Relaxed structures: P-62m TaN(10-10) on P-1 Mg2V2O7(001)

5 cells of TaN(10-10) on 3 of Mg2V2O7(001), with [1-216] along [1-10]; the film is strained by +3.9% and +0.0% in the plane and −1.3% along its normal. The learned potential PET-MAD placed the film on the substrate, for up to three pairs of terminations. DFT then relaxed up to 6 Å on each side of the interface, with the rest of the substrate held and the rest of the film rigid, and the same atoms of each slab alone.

The strained slab of P-62m TaN(10-10) alone (45 N and 45 Ta atoms), relaxed in r2SCAN+rVV10:
90
Lattice="-5.7073 5.3092 0 -9.0616 -5.3092 0 0 0 25.6" pbc="T T F"
Ta -11.82 -1.127 6.984
Ta -8.866 -1.127 6.984
Ta -5.912 -1.127 6.984
Ta -2.958 -1.127 6.984
Ta -5.712 4.182 6.984
N -13.261 0.32 7.094
N -10.308 0.32 7.094
N -7.354 0.32 7.094
N -4.4 0.32 7.094
N -1.446 0.32 7.094
N -10.382 -2.336 7.922
N -7.428 -2.336 7.922
N -4.474 -2.336 7.922
N -7.228 2.973 7.922
N -4.274 2.973 7.922
Ta -8.97 -3.899 8.274
Ta -11.723 1.41 8.273
Ta -8.769 1.41 8.274
Ta -5.816 1.41 8.273
Ta -2.862 1.41 8.274
Ta -13.303 -1.253 9.721
Ta -10.349 -1.253 9.721
Ta -7.395 -1.253 9.721
Ta -4.441 -1.253 9.721
Ta -7.195 4.056 9.721
N -13.223 0.811 9.752
N -10.27 0.811 9.752
N -7.316 0.811 9.752
N -4.362 0.811 9.752
N -1.408 0.811 9.752
Ta -8.976 -3.901 11.229
Ta -11.73 1.408 11.229
Ta -8.776 1.408 11.229
Ta -5.822 1.408 11.229
Ta -2.868 1.408 11.229
N -10.391 -2.293 11.474
N -7.437 -2.293 11.474
N -4.484 -2.293 11.474
N -7.237 3.016 11.474
N -4.283 3.016 11.474
N -13.245 0.366 12.441
N -10.291 0.366 12.441
N -7.338 0.366 12.441
N -4.384 0.366 12.441
N -1.43 0.366 12.441
Ta -11.831 -1.251 12.695
Ta -8.877 -1.251 12.695
Ta -5.923 -1.251 12.695
Ta -2.969 -1.251 12.695
Ta -5.723 4.058 12.695
Ta -10.452 -3.864 14.163
Ta -7.498 -3.864 14.163
N -10.371 -1.823 14.192
N -7.417 -1.823 14.192
N -4.463 -1.823 14.192
Ta -10.252 1.446 14.163
Ta -7.298 1.446 14.163
Ta -4.344 1.446 14.163
N -7.217 3.486 14.192
N -4.263 3.486 14.192
Ta -11.831 -1.229 15.665
Ta -8.877 -1.229 15.665
Ta -5.923 -1.229 15.665
Ta -2.969 -1.229 15.665
Ta -5.723 4.08 15.665
N -13.249 0.383 15.864
N -10.295 0.383 15.864
N -7.341 0.383 15.864
N -4.387 0.383 15.864
N -1.434 0.383 15.864
N -10.394 -2.244 16.956
N -7.44 -2.244 16.956
N -4.487 -2.244 16.956
N -7.24 3.065 16.956
N -4.286 3.065 16.956
Ta -8.985 -3.933 17.162
Ta -11.739 1.377 17.162
Ta -8.785 1.377 17.162
Ta -5.831 1.377 17.162
Ta -2.877 1.377 17.162
N -13.225 0.746 18.498
N -10.271 0.746 18.498
N -7.317 0.746 18.498
N -4.364 0.746 18.498
N -1.41 0.746 18.498
Ta -13.324 -1.137 18.628
Ta -10.37 -1.137 18.628
Ta -7.416 -1.137 18.628
Ta -4.462 -1.137 18.628
Ta -7.216 4.173 18.628
